Relaxed structures: P63/mmc Dy(0001) on Im-3m Mo(110)

5 cells of Dy(0001) on 8 of Mo(110), with [1-100] along [001]; the film is strained by +0.4% and −1.6% in the plane and +0.5% along its normal. The learned potential PET-MAD placed the film on the substrate, for up to three pairs of terminations. DFT then relaxed up to 6 Å on each side of the interface, with the rest of the substrate held and the rest of the film rigid, and the same atoms of each slab alone.

The strained slab of P63/mmc Dy(0001) alone (Dy25), relaxed in r2SCAN+rVV10:
25
Lattice="-3.6359 -5.142 0 5.4539 -7.713 0 0 0 25.6" pbc="T T F"
Dy -0.31 -8.482 7.248
Dy 2.965 -6.936 7.243
Dy 0.056 -4.878 7.248
Dy 0.42 -1.281 7.25
Dy 2.598 -10.537 7.25
Dy 0.516 -10.397 9.982
Dy 3.79 -8.853 9.98
Dy 0.881 -6.797 9.979
Dy -2.027 -4.74 9.982
Dy 1.244 -3.198 9.982
Dy 2.594 -10.544 12.809
Dy -0.315 -8.488 12.809
Dy 2.958 -6.945 12.809
Dy 0.049 -4.888 12.809
Dy 0.413 -1.289 12.809
Dy 0.521 -10.396 15.684
Dy 3.793 -8.853 15.684
Dy 0.884 -6.796 15.684
Dy -2.024 -4.739 15.684
Dy 1.248 -3.197 15.684
Dy 2.596 -10.555 18.439
Dy -0.313 -8.498 18.439
Dy 2.96 -6.956 18.439
Dy 0.051 -4.899 18.439
Dy 0.414 -1.299 18.439
